Relaxed point defects in GdPt2 (Fd-3m)

Each is one defect in a periodic cell, named by the atoms that it adds and removes. Nearby atoms may have rearranged, and its site needn't be the most stable one. Unless it was free, the lattice is the bulk crystal's, which may come from another functional.

One interstitial H atom (Gd4HPt8, net moment 28.9 μB), relaxed in r2SCAN with the lattice free:
13
Lattice="3.8734 -3.8581 -0.02 -0.0047 -0.0447 -7.7033 7.76 0.093 15.4113" pbc="T T T"
Pt 3.82 -1.951 -1.976
Pt 1.886 -0.019 -1.92
Pt 3.897 -0.079 -0.071
Gd 4.611 -2.894 0.94
H 6.868 -2.998 1.072
Gd 2.856 -0.871 2.911
Pt 5.799 -1.888 3.864
Gd 8.753 -2.88 4.808
Gd 6.741 -1.016 6.718
Pt 9.663 -1.905 7.676
Pt 5.813 0.034 9.618
Pt 7.817 -1.82 9.721
Pt 11.593 -3.752 11.552
